Relaxed structures from a DFT study of an adlayer of atomic F on Al-terminated Al3Ti(110)

They can include metastable forms and reference structures, such as a clean host or a free molecule. Learned potentials proposed many of the starting structures, and made any amorphous part.

A slab (Al66F9Ti18), relaxed in rev-vdW-DF2 with the first 48 atoms held:
93
Lattice="10.842 0 0 -2.7105 12.9145 0 0 0 22.5" pbc="T T F"
Al 1.355 2.152 6
Al 4.066 2.152 6
Al 6.776 2.152 6
Al 9.487 2.152 6
Al -1.355 6.457 6
Al 1.355 6.457 6
Al 4.066 6.457 6
Al 6.776 6.457 6
Al -1.355 10.762 6
Al 1.355 10.762 6
Al 4.066 10.762 6
Al 6.776 10.762 6
Al 0 0 7.355
Ti 2.711 0 7.355
Al 5.421 0 7.355
Ti 8.132 0 7.355
Ti 0 4.305 7.355
Al 2.71 4.305 7.355
Ti 5.421 4.305 7.355
Al 8.132 4.305 7.355
Al 0 8.61 7.355
Ti 2.711 8.61 7.355
Al 5.421 8.61 7.355
Ti 8.131 8.61 7.355
Al 1.355 2.152 8.71
Al 4.066 2.152 8.71
Al 6.776 2.152 8.71
Al 9.487 2.152 8.71
Al -1.355 6.457 8.71
Al 1.355 6.457 8.71
Al 4.066 6.457 8.71
Al 6.776 6.457 8.71
Al -1.355 10.762 8.71
Al 1.355 10.762 8.71
Al 4.066 10.762 8.71
Al 6.776 10.762 8.71
Ti 0 0 10.066
Al 2.711 0 10.066
Ti 5.421 0 10.066
Al 8.132 0 10.066
Al 0 4.305 10.066
Ti 2.71 4.305 10.066
Al 5.421 4.305 10.066
Ti 8.132 4.305 10.066
Ti 0 8.61 10.066
Al 2.711 8.61 10.066
Ti 5.421 8.61 10.066
Al 8.131 8.61 10.066
Al 9.481 2.148 11.399
Al 1.336 2.167 11.38
Al 4.054 2.17 11.394
Al 6.772 2.154 11.397
Al 1.373 6.448 11.422
Al 6.79 6.444 11.429
Al -1.345 6.462 11.439
Al 4.061 6.452 11.432
Al -1.367 10.772 11.435
Al 4.075 10.757 11.437
Al 6.791 10.755 11.43
Al 1.343 10.771 11.5
Ti 2.688 0.051 12.745
Ti -0.012 4.269 12.737
Ti 5.415 4.263 12.745
Ti 8.16 8.59 12.69
Al 5.404 0.082 12.756
Al 5.508 8.539 12.8
Al -0.01 8.589 12.847
Ti 2.749 8.688 12.805
Ti 5.372 12.895 12.757
Al 10.806 0.049 12.876
Al 2.696 4.231 12.905
Al 8.122 4.242 12.914
Al 1.3 2.163 14.038
Al 4.052 2.135 14.069
Al 6.757 2.13 14.064
Al 9.456 2.131 14.068
Al 4.134 6.326 14.15
Al 1.308 6.389 14.137
Al 6.785 6.39 14.193
Al 9.487 6.374 14.191
Al -1.191 10.775 14.167
Al 6.661 10.78 14.159
F 3.054 9.708 14.516
Al 3.985 11.286 14.556
Al 1.045 12.088 14.89
F 2.719 6.478 15.338
F 8.141 10.795 15.287
F 0.005 6.639 15.447
F 8.135 6.305 15.472
F 5.424 6.656 15.453
F 5.357 10.619 15.57
F 0.028 10.812 15.701
F 2.622 11.809 15.777

A slab (Al66F9Ti18), relaxed in rev-vdW-DF2 with the first 48 atoms held:
93
Lattice="10.842 0 0 -2.7105 12.9145 0 0 0 22.5" pbc="T T F"
Al 1.355 2.152 6
Al 4.066 2.152 6
Al 6.776 2.152 6
Al 9.487 2.152 6
Al -1.355 6.457 6
Al 1.355 6.457 6
Al 4.066 6.457 6
Al 6.776 6.457 6
Al -1.355 10.762 6
Al 1.355 10.762 6
Al 4.066 10.762 6
Al 6.776 10.762 6
Al 0 0 7.355
Ti 2.711 0 7.355
Al 5.421 0 7.355
Ti 8.132 0 7.355
Ti 0 4.305 7.355
Al 2.71 4.305 7.355
Ti 5.421 4.305 7.355
Al 8.132 4.305 7.355
Al 0 8.61 7.355
Ti 2.711 8.61 7.355
Al 5.421 8.61 7.355
Ti 8.131 8.61 7.355
Al 1.355 2.152 8.71
Al 4.066 2.152 8.71
Al 6.776 2.152 8.71
Al 9.487 2.152 8.71
Al -1.355 6.457 8.71
Al 1.355 6.457 8.71
Al 4.066 6.457 8.71
Al 6.776 6.457 8.71
Al -1.355 10.762 8.71
Al 1.355 10.762 8.71
Al 4.066 10.762 8.71
Al 6.776 10.762 8.71
Ti 0 0 10.066
Al 2.711 0 10.066
Ti 5.421 0 10.066
Al 8.132 0 10.066
Al 0 4.305 10.066
Ti 2.71 4.305 10.066
Al 5.421 4.305 10.066
Ti 8.132 4.305 10.066
Ti 0 8.61 10.066
Al 2.711 8.61 10.066
Ti 5.421 8.61 10.066
Al 8.131 8.61 10.066
Al 9.485 2.147 11.426
Al 1.357 2.156 11.432
Al 4.07 2.164 11.425
Al 6.784 2.155 11.413
Al -1.349 6.461 11.426
Al 1.368 6.454 11.411
Al 4.067 6.462 11.412
Al 6.761 6.468 11.404
Al -1.362 10.769 11.423
Al 1.36 10.764 11.418
Al 4.072 10.753 11.414
Al 6.771 10.753 11.423
Ti 2.714 0.01 12.714
Ti -0.004 4.311 12.725
Ti 5.429 4.312 12.691
Ti 2.703 8.611 12.703
Ti 8.147 8.586 12.742
Ti 5.423 12.9 12.684
Al 2.719 4.332 12.847
Al 2.724 12.89 12.84
Al 8.124 12.897 12.844
Al 8.123 4.349 12.917
Al 5.416 8.596 12.861
Al 0.017 8.606 13.074
Al 6.783 2.145 14.143
Al -1.343 6.449 14.1
Al 1.293 6.411 14.101
Al 6.838 6.489 14.106
Al -1.295 10.817 14.108
Al 1.302 10.821 14.108
Al 1.37 2.13 14.19
Al 4.044 2.108 14.174
Al 9.52 2.191 14.165
Al 4.072 6.442 14.173
Al 4.06 10.783 14.172
Al 6.806 10.778 14.179
F 0.009 1.918 15.443
F 5.427 1.979 15.409
F 8.139 2.272 15.411
F 2.718 2.413 15.449
F 2.669 6.358 15.401
F 5.469 6.562 15.409
F 5.431 10.602 15.43
F 2.666 10.887 15.41
F 8.196 10.903 15.421

A slab (Al66F9Ti18), relaxed in rev-vdW-DF2 with the first 48 atoms held:
93
Lattice="10.842 0 0 -2.7105 12.9145 0 0 0 22.5" pbc="T T F"
Al 1.355 2.152 6
Al 4.066 2.152 6
Al 6.776 2.152 6
Al 9.487 2.152 6
Al -1.355 6.457 6
Al 1.355 6.457 6
Al 4.066 6.457 6
Al 6.776 6.457 6
Al -1.355 10.762 6
Al 1.355 10.762 6
Al 4.066 10.762 6
Al 6.776 10.762 6
Al 0 0 7.355
Ti 2.711 0 7.355
Al 5.421 0 7.355
Ti 8.132 0 7.355
Ti 0 4.305 7.355
Al 2.71 4.305 7.355
Ti 5.421 4.305 7.355
Al 8.132 4.305 7.355
Al 0 8.61 7.355
Ti 2.711 8.61 7.355
Al 5.421 8.61 7.355
Ti 8.131 8.61 7.355
Al 1.355 2.152 8.71
Al 4.066 2.152 8.71
Al 6.776 2.152 8.71
Al 9.487 2.152 8.71
Al -1.355 6.457 8.71
Al 1.355 6.457 8.71
Al 4.066 6.457 8.71
Al 6.776 6.457 8.71
Al -1.355 10.762 8.71
Al 1.355 10.762 8.71
Al 4.066 10.762 8.71
Al 6.776 10.762 8.71
Ti 0 0 10.066
Al 2.711 0 10.066
Ti 5.421 0 10.066
Al 8.132 0 10.066
Al 0 4.305 10.066
Ti 2.71 4.305 10.066
Al 5.421 4.305 10.066
Ti 8.132 4.305 10.066
Ti 0 8.61 10.066
Al 2.711 8.61 10.066
Ti 5.421 8.61 10.066
Al 8.131 8.61 10.066
Al 4.066 2.146 11.435
Al 6.769 2.148 11.424
Al 1.355 2.151 11.423
Al 9.485 2.151 11.415
Al -1.343 6.465 11.416
Al 1.345 6.463 11.426
Al 4.056 6.455 11.42
Al 6.784 6.454 11.414
Al -1.374 10.764 11.405
Al 1.353 10.761 11.422
Al 4.087 10.754 11.407
Al 6.77 10.757 11.417
Ti 8.127 0.012 12.688
Ti -0.002 4.29 12.687
Ti 5.419 4.319 12.716
Ti 2.707 8.639 12.741
Ti 8.129 8.608 12.701
Ti 0.002 12.891 12.731
Al 2.699 4.334 12.849
Al 8.139 4.332 12.847
Al 8.121 12.877 12.85
Al -0.013 8.628 12.936
Al 5.426 8.616 12.949
Al 2.721 12.876 12.917
Al 4.116 6.413 14.112
Al 6.722 6.413 14.107
Al 4.007 10.74 14.1
Al -1.299 10.796 14.103
Al 1.351 10.767 14.105
Al 1.36 2.147 14.169
Al 4.071 2.174 14.179
Al 6.763 2.175 14.172
Al 9.486 2.157 14.162
Al 9.465 6.447 14.166
Al 1.382 6.457 14.171
Al 6.768 10.774 14.171
F 0 1.944 15.424
F 5.419 1.946 15.448
F 2.709 2.376 15.433
F 8.131 2.353 15.424
F 2.766 6.324 15.424
F 8.079 6.34 15.415
F 0.001 6.532 15.425
F 5.371 10.736 15.415
F 8.173 10.858 15.404

A slab (Al66F12Ti18), relaxed in rev-vdW-DF2 with the first 48 atoms held:
96
Lattice="10.842 0 0 -2.7105 12.9145 0 0 0 22.5" pbc="T T F"
Al 1.355 2.152 6
Al 4.066 2.152 6
Al 6.776 2.152 6
Al 9.487 2.152 6
Al -1.355 6.457 6
Al 1.355 6.457 6
Al 4.066 6.457 6
Al 6.776 6.457 6
Al -1.355 10.762 6
Al 1.355 10.762 6
Al 4.066 10.762 6
Al 6.776 10.762 6
Al 0 0 7.355
Ti 2.711 0 7.355
Al 5.421 0 7.355
Ti 8.132 0 7.355
Ti 0 4.305 7.355
Al 2.71 4.305 7.355
Ti 5.421 4.305 7.355
Al 8.132 4.305 7.355
Al 0 8.61 7.355
Ti 2.711 8.61 7.355
Al 5.421 8.61 7.355
Ti 8.131 8.61 7.355
Al 1.355 2.152 8.71
Al 4.066 2.152 8.71
Al 6.776 2.152 8.71
Al 9.487 2.152 8.71
Al -1.355 6.457 8.71
Al 1.355 6.457 8.71
Al 4.066 6.457 8.71
Al 6.776 6.457 8.71
Al -1.355 10.762 8.71
Al 1.355 10.762 8.71
Al 4.066 10.762 8.71
Al 6.776 10.762 8.71
Ti 0 0 10.066
Al 2.711 0 10.066
Ti 5.421 0 10.066
Al 8.132 0 10.066
Al 0 4.305 10.066
Ti 2.71 4.305 10.066
Al 5.421 4.305 10.066
Ti 8.132 4.305 10.066
Ti 0 8.61 10.066
Al 2.711 8.61 10.066
Ti 5.421 8.61 10.066
Al 8.131 8.61 10.066
Al 1.354 2.152 11.417
Al 4.064 2.152 11.416
Al 6.775 2.152 11.417
Al 9.485 2.152 11.417
Al -1.356 6.457 11.416
Al 1.354 6.457 11.416
Al 4.065 6.457 11.416
Al 6.775 6.457 11.417
Al -1.356 10.762 11.416
Al 1.354 10.762 11.417
Al 4.065 10.762 11.416
Al 6.775 10.762 11.417
Ti 2.708 0 12.702
Ti 8.129 0 12.703
Ti -0.002 4.305 12.703
Ti 5.418 4.304 12.703
Ti 2.708 8.61 12.702
Ti 8.13 8.61 12.703
Al 5.419 0 12.852
Al 10.84 0 12.852
Al 2.708 4.305 12.851
Al 8.129 4.307 12.854
Al -0.002 8.611 12.852
Al 5.419 8.61 12.851
Al 1.353 2.154 14.173
Al 4.063 2.153 14.173
Al 6.772 2.154 14.173
Al 9.485 2.155 14.173
Al 1.353 6.459 14.172
Al 4.061 6.459 14.171
Al 6.774 6.461 14.174
Al 9.484 6.46 14.172
Al -1.358 10.763 14.173
Al 1.352 10.764 14.174
Al 4.063 10.763 14.173
Al 6.773 10.763 14.173
F -0.002 1.952 15.434
F 5.418 1.951 15.434
F 2.708 2.349 15.435
F 8.129 2.348 15.435
F 2.707 6.257 15.434
F 8.128 6.258 15.435
F -0.003 6.653 15.433
F 5.418 6.652 15.433
F -0.003 10.56 15.435
F 5.418 10.561 15.434
F 2.707 10.959 15.435
F 8.128 10.959 15.435

A slab (Al66F12Ti18), relaxed in rev-vdW-DF2 with the first 48 atoms held:
96
Lattice="10.842 0 0 -2.7105 12.9145 0 0 0 22.5" pbc="T T F"
Al 1.355 2.152 6
Al 4.066 2.152 6
Al 6.776 2.152 6
Al 9.487 2.152 6
Al -1.355 6.457 6
Al 1.355 6.457 6
Al 4.066 6.457 6
Al 6.776 6.457 6
Al -1.355 10.762 6
Al 1.355 10.762 6
Al 4.066 10.762 6
Al 6.776 10.762 6
Al 0 0 7.355
Ti 2.711 0 7.355
Al 5.421 0 7.355
Ti 8.132 0 7.355
Ti 0 4.305 7.355
Al 2.71 4.305 7.355
Ti 5.421 4.305 7.355
Al 8.132 4.305 7.355
Al 0 8.61 7.355
Ti 2.711 8.61 7.355
Al 5.421 8.61 7.355
Ti 8.131 8.61 7.355
Al 1.355 2.152 8.71
Al 4.066 2.152 8.71
Al 6.776 2.152 8.71
Al 9.487 2.152 8.71
Al -1.355 6.457 8.71
Al 1.355 6.457 8.71
Al 4.066 6.457 8.71
Al 6.776 6.457 8.71
Al -1.355 10.762 8.71
Al 1.355 10.762 8.71
Al 4.066 10.762 8.71
Al 6.776 10.762 8.71
Ti 0 0 10.066
Al 2.711 0 10.066
Ti 5.421 0 10.066
Al 8.132 0 10.066
Al 0 4.305 10.066
Ti 2.71 4.305 10.066
Al 5.421 4.305 10.066
Ti 8.132 4.305 10.066
Ti 0 8.61 10.066
Al 2.711 8.61 10.066
Ti 5.421 8.61 10.066
Al 8.131 8.61 10.066
Al 1.343 2.128 11.408
Al 4.065 2.13 11.412
Al 6.757 2.147 11.424
Al -1.353 6.469 11.415
Al 4.086 6.45 11.435
Al 6.787 6.47 11.426
Al -1.362 10.774 11.43
Al 1.369 10.785 11.406
Al 4.073 10.764 11.387
Al 6.772 10.752 11.395
Al 9.496 2.135 11.46
Al 1.342 6.469 11.486
Ti -0.003 4.283 12.74
Ti 5.416 4.295 12.744
Al 8.125 4.323 12.74
Ti 8.155 8.63 12.696
Ti 2.7 0.027 12.788
Ti 8.095 0.07 12.791
Al 2.715 4.223 12.771
Ti 2.755 8.552 12.802
Al 5.503 8.682 12.822
Al 2.658 12.852 12.779
Al 8.122 12.878 12.814
Al -0.012 8.669 12.893
Al 1.32 2.041 14.103
Al 4.09 2.118 14.117
Al -1.231 6.517 14.132
Al -1.303 10.822 14.139
Al 1.294 10.808 14.096
Al 4.049 10.778 14.101
Al 6.676 6.42 14.161
Al 6.841 10.799 14.152
F 7.746 1.193 14.446
F 3.05 7.389 14.44
Al 6.747 2.753 14.578
Al 4.045 5.833 14.575
Al 9.754 3.213 14.765
Al 1.092 5.269 14.796
F 8.152 6.328 15.307
F 2.672 10.756 15.373
F 5.424 10.804 15.366
F 8.198 10.866 15.455
F -0.046 1.99 15.592
F 5.422 1.99 15.573
F 0.076 6.551 15.595
F 5.368 6.614 15.573
F 8.22 3.189 15.755
F 2.624 5.374 15.788

A slab (Al66F12Ti18), relaxed in rev-vdW-DF2 with the first 48 atoms held:
96
Lattice="10.842 0 0 -2.7105 12.9145 0 0 0 22.5" pbc="T T F"
Al 1.355 2.152 6
Al 4.066 2.152 6
Al 6.776 2.152 6
Al 9.487 2.152 6
Al -1.355 6.457 6
Al 1.355 6.457 6
Al 4.066 6.457 6
Al 6.776 6.457 6
Al -1.355 10.762 6
Al 1.355 10.762 6
Al 4.066 10.762 6
Al 6.776 10.762 6
Al 0 0 7.355
Ti 2.711 0 7.355
Al 5.421 0 7.355
Ti 8.132 0 7.355
Ti 0 4.305 7.355
Al 2.71 4.305 7.355
Ti 5.421 4.305 7.355
Al 8.132 4.305 7.355
Al 0 8.61 7.355
Ti 2.711 8.61 7.355
Al 5.421 8.61 7.355
Ti 8.131 8.61 7.355
Al 1.355 2.152 8.71
Al 4.066 2.152 8.71
Al 6.776 2.152 8.71
Al 9.487 2.152 8.71
Al -1.355 6.457 8.71
Al 1.355 6.457 8.71
Al 4.066 6.457 8.71
Al 6.776 6.457 8.71
Al -1.355 10.762 8.71
Al 1.355 10.762 8.71
Al 4.066 10.762 8.71
Al 6.776 10.762 8.71
Ti 0 0 10.066
Al 2.711 0 10.066
Ti 5.421 0 10.066
Al 8.132 0 10.066
Al 0 4.305 10.066
Ti 2.71 4.305 10.066
Al 5.421 4.305 10.066
Ti 8.132 4.305 10.066
Ti 0 8.61 10.066
Al 2.711 8.61 10.066
Ti 5.421 8.61 10.066
Al 8.131 8.61 10.066
Al 1.332 2.14 11.418
Al 4.063 2.154 11.41
Al 6.786 2.157 11.412
Al 9.461 2.161 11.407
Al -1.349 6.438 11.434
Al 4.066 6.449 11.416
Al 6.788 6.429 11.438
Al 1.373 6.457 11.431
Al -1.347 10.77 11.428
Al 1.347 10.787 11.428
Al 4.054 10.78 11.427
Al 6.803 10.77 11.491
Ti 2.683 0.041 12.718
Ti 0.009 4.309 12.709
Ti 5.416 4.302 12.702
Al 5.437 8.618 12.731
Ti 8.147 8.596 12.715
Ti 2.763 8.685 12.708
Al 0.001 0.07 12.827
Al 5.345 0.098 12.786
Al 0.039 8.629 12.829
Ti 5.382 12.84 12.802
Al 2.712 4.33 12.945
Al 8.139 4.301 12.855
Al 1.397 2.179 14.126
Al 4.002 2.161 14.131
Al 9.549 2.204 14.143
Al 4.062 6.544 14.143
Al 6.677 2.252 14.15
Al -1.342 6.538 14.182
Al 1.379 6.547 14.176
Al 6.858 6.554 14.173
Al -1.477 10.803 14.161
Al 1.474 10.752 14.177
F 5.06 11.831 14.511
Al 4.141 10.24 14.559
Al 7.12 9.506 14.843
F 8.112 2.096 15.321
F 0.005 10.692 15.311
F 0.045 2.037 15.444
F 8.171 6.094 15.427
F 2.733 6.332 15.442
F 5.451 6.619 15.389
F 0.018 6.68 15.444
F 5.352 2.014 15.453
F 2.777 10.926 15.577
F 5.54 9.743 15.745
F 8.119 10.804 15.65

A slab (Al66F12Ti18), relaxed in rev-vdW-DF2 with the first 48 atoms held:
96
Lattice="10.842 0 0 -2.7105 12.9145 0 0 0 22.5" pbc="T T F"
Al 1.355 2.152 6
Al 4.066 2.152 6
Al 6.776 2.152 6
Al 9.487 2.152 6
Al -1.355 6.457 6
Al 1.355 6.457 6
Al 4.066 6.457 6
Al 6.776 6.457 6
Al -1.355 10.762 6
Al 1.355 10.762 6
Al 4.066 10.762 6
Al 6.776 10.762 6
Al 0 0 7.355
Ti 2.711 0 7.355
Al 5.421 0 7.355
Ti 8.132 0 7.355
Ti 0 4.305 7.355
Al 2.71 4.305 7.355
Ti 5.421 4.305 7.355
Al 8.132 4.305 7.355
Al 0 8.61 7.355
Ti 2.711 8.61 7.355
Al 5.421 8.61 7.355
Ti 8.131 8.61 7.355
Al 1.355 2.152 8.71
Al 4.066 2.152 8.71
Al 6.776 2.152 8.71
Al 9.487 2.152 8.71
Al -1.355 6.457 8.71
Al 1.355 6.457 8.71
Al 4.066 6.457 8.71
Al 6.776 6.457 8.71
Al -1.355 10.762 8.71
Al 1.355 10.762 8.71
Al 4.066 10.762 8.71
Al 6.776 10.762 8.71
Ti 0 0 10.066
Al 2.711 0 10.066
Ti 5.421 0 10.066
Al 8.132 0 10.066
Al 0 4.305 10.066
Ti 2.71 4.305 10.066
Al 5.421 4.305 10.066
Ti 8.132 4.305 10.066
Ti 0 8.61 10.066
Al 2.711 8.61 10.066
Ti 5.421 8.61 10.066
Al 8.131 8.61 10.066
Al 4.048 2.148 11.401
Al 1.336 2.163 11.429
Al 6.783 2.172 11.409
Al 9.464 2.164 11.409
Al 1.367 6.446 11.433
Al 4.057 6.427 11.445
Al -1.349 6.462 11.43
Al 1.351 10.746 11.412
Al -1.371 10.767 11.446
Al 6.791 10.782 11.388
Al 6.772 6.438 11.483
Al 4.086 10.769 11.571
Ti 2.673 0.025 12.748
Ti 8.164 0.034 12.692
Ti 5.434 4.237 12.749
Al 8.132 4.268 12.722
Ti -0.039 4.364 12.748
Ti 2.743 8.61 12.714
Al 5.483 8.612 12.739
Al 5.285 0.042 12.759
Ti 8.181 8.534 12.776
Al 0.085 8.69 12.771
Al 2.696 4.293 12.886
Al 10.803 0.075 12.963
Al 1.328 2.212 14.102
Al 3.928 2.154 14.123
Al 9.567 2.318 14.076
Al 6.673 10.733 14.07
F 6.798 0.526 14.206
Al 1.265 6.497 14.196
Al 4.07 6.588 14.202
Al 1.408 10.844 14.195
Al -1.284 10.914 14.165
Al 6.56 2.463 14.435
Al 9.439 5.981 14.542
F 8.536 7.584 14.51
Al 3.848 9.836 14.668
Al 6.439 5.35 14.782
F 8.098 10.646 15.282
F 8.149 2.354 15.354
F 2.673 6.222 15.397
F 0.013 10.518 15.431
F 5.366 10.512 15.426
F 5.182 1.964 15.565
F 5.411 6.609 15.611
F -0.057 6.655 15.584
F 2.718 10.979 15.568
F 8.009 5.524 15.713

A slab (Al66F15Ti18), relaxed in rev-vdW-DF2 with the first 48 atoms held:
99
Lattice="10.842 0 0 -2.7105 12.9145 0 0 0 22.5" pbc="T T F"
Al 1.355 2.152 6
Al 4.066 2.152 6
Al 6.776 2.152 6
Al 9.487 2.152 6
Al -1.355 6.457 6
Al 1.355 6.457 6
Al 4.066 6.457 6
Al 6.776 6.457 6
Al -1.355 10.762 6
Al 1.355 10.762 6
Al 4.066 10.762 6
Al 6.776 10.762 6
Al 0 0 7.355
Ti 2.711 0 7.355
Al 5.421 0 7.355
Ti 8.132 0 7.355
Ti 0 4.305 7.355
Al 2.71 4.305 7.355
Ti 5.421 4.305 7.355
Al 8.132 4.305 7.355
Al 0 8.61 7.355
Ti 2.711 8.61 7.355
Al 5.421 8.61 7.355
Ti 8.131 8.61 7.355
Al 1.355 2.152 8.71
Al 4.066 2.152 8.71
Al 6.776 2.152 8.71
Al 9.487 2.152 8.71
Al -1.355 6.457 8.71
Al 1.355 6.457 8.71
Al 4.066 6.457 8.71
Al 6.776 6.457 8.71
Al -1.355 10.762 8.71
Al 1.355 10.762 8.71
Al 4.066 10.762 8.71
Al 6.776 10.762 8.71
Ti 0 0 10.066
Al 2.711 0 10.066
Ti 5.421 0 10.066
Al 8.132 0 10.066
Al 0 4.305 10.066
Ti 2.71 4.305 10.066
Al 5.421 4.305 10.066
Ti 8.132 4.305 10.066
Ti 0 8.61 10.066
Al 2.711 8.61 10.066
Ti 5.421 8.61 10.066
Al 8.131 8.61 10.066
Al 1.362 2.131 11.428
Al 4.057 2.159 11.417
Al 9.493 2.154 11.445
Al -1.349 6.436 11.429
Al 4.084 6.468 11.424
Al 6.792 6.46 11.43
Al -1.331 10.734 11.431
Al 1.361 10.777 11.396
Al 6.761 2.159 11.532
Al 1.338 6.446 11.488
Al 4.073 10.794 11.459
Al 6.79 10.768 11.554
Ti -0.023 4.26 12.743
Al 2.7 4.298 12.728
Al 8.123 4.345 12.728
Al 5.479 8.64 12.715
Ti 8.176 8.569 12.726
Ti 0.017 12.904 12.68
Ti 8.129 0.025 12.817
Ti 5.388 4.386 12.752
Al 0.033 8.613 12.825
Ti 2.784 8.579 12.78
Al -2.606 12.882 12.774
Al 2.63 12.91 12.774
Al 4.24 2.17 14.132
Al 1.44 10.715 14.128
Al 1.246 2.184 14.157
Al -1.257 6.497 14.181
Al 6.742 6.511 14.199
Al -1.476 10.755 14.18
F 8.575 1.287 14.4
F 3.003 7.367 14.441
Al 4.243 10.322 14.472
Al 9.487 2.826 14.592
Al 4.049 5.866 14.57
F 4.981 11.924 14.581
Al 6.498 3.442 14.822
Al 1.069 5.252 14.801
Al 7.122 9.464 14.857
F 2.745 2.224 15.271
F 0.01 10.715 15.323
F 8.165 6.155 15.385
F 2.773 10.689 15.499
F -0.025 2.003 15.579
F 5.491 2.149 15.627
F 0.061 6.522 15.631
F 5.351 6.708 15.562
F 5.553 9.779 15.736
F 8.142 10.747 15.676
F 8.058 3.268 15.773
F 2.63 5.35 15.766

A slab (Al66F15Ti18), relaxed in rev-vdW-DF2 with the first 48 atoms held:
99
Lattice="10.842 0 0 -2.7105 12.9145 0 0 0 22.5" pbc="T T F"
Al 1.355 2.152 6
Al 4.066 2.152 6
Al 6.776 2.152 6
Al 9.487 2.152 6
Al -1.355 6.457 6
Al 1.355 6.457 6
Al 4.066 6.457 6
Al 6.776 6.457 6
Al -1.355 10.762 6
Al 1.355 10.762 6
Al 4.066 10.762 6
Al 6.776 10.762 6
Al 0 0 7.355
Ti 2.711 0 7.355
Al 5.421 0 7.355
Ti 8.132 0 7.355
Ti 0 4.305 7.355
Al 2.71 4.305 7.355
Ti 5.421 4.305 7.355
Al 8.132 4.305 7.355
Al 0 8.61 7.355
Ti 2.711 8.61 7.355
Al 5.421 8.61 7.355
Ti 8.131 8.61 7.355
Al 1.355 2.152 8.71
Al 4.066 2.152 8.71
Al 6.776 2.152 8.71
Al 9.487 2.152 8.71
Al -1.355 6.457 8.71
Al 1.355 6.457 8.71
Al 4.066 6.457 8.71
Al 6.776 6.457 8.71
Al -1.355 10.762 8.71
Al 1.355 10.762 8.71
Al 4.066 10.762 8.71
Al 6.776 10.762 8.71
Ti 0 0 10.066
Al 2.711 0 10.066
Ti 5.421 0 10.066
Al 8.132 0 10.066
Al 0 4.305 10.066
Ti 2.71 4.305 10.066
Al 5.421 4.305 10.066
Ti 8.132 4.305 10.066
Ti 0 8.61 10.066
Al 2.711 8.61 10.066
Ti 5.421 8.61 10.066
Al 8.131 8.61 10.066
Al 1.342 2.186 11.437
Al 4.036 2.163 11.438
Al 4.065 6.443 11.409
Al 1.385 6.473 11.419
Al 4.078 10.701 11.441
Al 6.788 10.74 11.384
Al -1.376 10.784 11.427
Al 6.756 2.135 11.456
Al 9.486 2.149 11.524
Al -1.336 6.486 11.453
Al 6.772 6.454 11.498
Al 1.336 10.757 11.476
Ti 2.662 0.037 12.729
Al 8.125 4.307 12.701
Al 2.637 12.829 12.709
Ti 5.449 4.232 12.788
Al 2.696 4.319 12.829
Ti -0.046 4.385 12.776
Ti 2.768 8.644 12.768
Al 5.474 8.576 12.79
Ti 8.182 8.568 12.755
Al 0.069 8.667 12.786
Ti 5.338 12.874 12.754
Al 8.09 12.88 12.827
Al 4.198 6.442 14.118
Al 1.25 6.457 14.149
Al 6.633 10.737 14.097
Al -1.17 10.777 14.139
Al 1.305 2.069 14.193
Al 4.05 2.112 14.203
F 7.739 1.009 14.493
Al 6.766 2.545 14.515
Al 9.457 6.055 14.534
F 8.512 7.624 14.503
Al 3.828 11.116 14.465
F 2.965 9.552 14.593
Al 9.774 3.178 14.767
Al 6.492 5.365 14.817
Al 1.007 12.104 14.886
F 8.123 10.63 15.204
F 2.725 6.508 15.269
F 2.675 2.525 15.405
F 5.415 1.832 15.541
F 5.299 10.76 15.491
F -0.01 1.958 15.607
F 5.416 6.577 15.631
F -0.021 6.744 15.551
F 8.236 2.977 15.718
F 8.03 5.637 15.744
F -0.033 10.831 15.701
F 2.575 11.734 15.749

A slab (Al66F15Ti18), relaxed in rev-vdW-DF2 with the first 48 atoms held:
99
Lattice="10.842 0 0 -2.7105 12.9145 0 0 0 22.5" pbc="T T F"
Al 1.355 2.152 6
Al 4.066 2.152 6
Al 6.776 2.152 6
Al 9.487 2.152 6
Al -1.355 6.457 6
Al 1.355 6.457 6
Al 4.066 6.457 6
Al 6.776 6.457 6
Al -1.355 10.762 6
Al 1.355 10.762 6
Al 4.066 10.762 6
Al 6.776 10.762 6
Al 0 0 7.355
Ti 2.711 0 7.355
Al 5.421 0 7.355
Ti 8.132 0 7.355
Ti 0 4.305 7.355
Al 2.71 4.305 7.355
Ti 5.421 4.305 7.355
Al 8.132 4.305 7.355
Al 0 8.61 7.355
Ti 2.711 8.61 7.355
Al 5.421 8.61 7.355
Ti 8.131 8.61 7.355
Al 1.355 2.152 8.71
Al 4.066 2.152 8.71
Al 6.776 2.152 8.71
Al 9.487 2.152 8.71
Al -1.355 6.457 8.71
Al 1.355 6.457 8.71
Al 4.066 6.457 8.71
Al 6.776 6.457 8.71
Al -1.355 10.762 8.71
Al 1.355 10.762 8.71
Al 4.066 10.762 8.71
Al 6.776 10.762 8.71
Ti 0 0 10.066
Al 2.711 0 10.066
Ti 5.421 0 10.066
Al 8.132 0 10.066
Al 0 4.305 10.066
Ti 2.71 4.305 10.066
Al 5.421 4.305 10.066
Ti 8.132 4.305 10.066
Ti 0 8.61 10.066
Al 2.711 8.61 10.066
Ti 5.421 8.61 10.066
Al 8.131 8.61 10.066
Al 1.347 2.146 11.428
Al 4.08 2.154 11.435
Al 4.059 6.455 11.414
Al 6.784 6.461 11.405
Al 9.463 6.465 11.412
Al 1.379 10.773 11.428
Al 4.052 10.764 11.405
Al 6.797 2.131 11.451
Al 1.318 6.474 11.455
Al -1.328 10.74 11.468
Al 6.743 10.744 11.482
Al 9.481 2.123 11.556
Ti 2.737 0.017 12.729
Ti -0.025 4.303 12.719
Al 2.674 4.298 12.742
Ti 5.357 4.367 12.715
Al 5.416 8.492 12.745
Al -2.666 12.779 12.682
Al 8.072 4.386 12.755
Ti 2.715 8.492 12.787
Al -0.004 8.61 12.825
Ti 8.11 8.678 12.793
Ti 5.444 12.898 12.834
Al 5.456 0.003 12.86
Al -1.204 6.499 14.129
Al 4.125 10.59 14.067
Al 1.373 1.974 14.159
Al 4.072 2.14 14.188
Al 6.723 2.402 14.168
Al 6.57 6.382 14.17
Al 1.197 10.737 14.151
Al 9.675 2.885 14.495
F 2.962 7.418 14.509
F 7.823 9.687 14.54
Al 3.951 5.881 14.591
Al 6.907 11.279 14.597
Al 1.016 5.165 14.848
Al -1.033 12.017 14.855
F 5.93 12.821 14.881
F 8.099 6.485 15.224
F 2.708 10.683 15.265
F 2.699 2.493 15.41
F 8.14 2.535 15.409
F 5.459 10.454 15.376
F -0.024 1.829 15.469
F 5.447 1.957 15.458
F 5.305 6.56 15.626
F -0.03 6.409 15.677
F -0.007 10.745 15.674
F 2.556 5.364 15.802
F 8.252 11.768 15.796
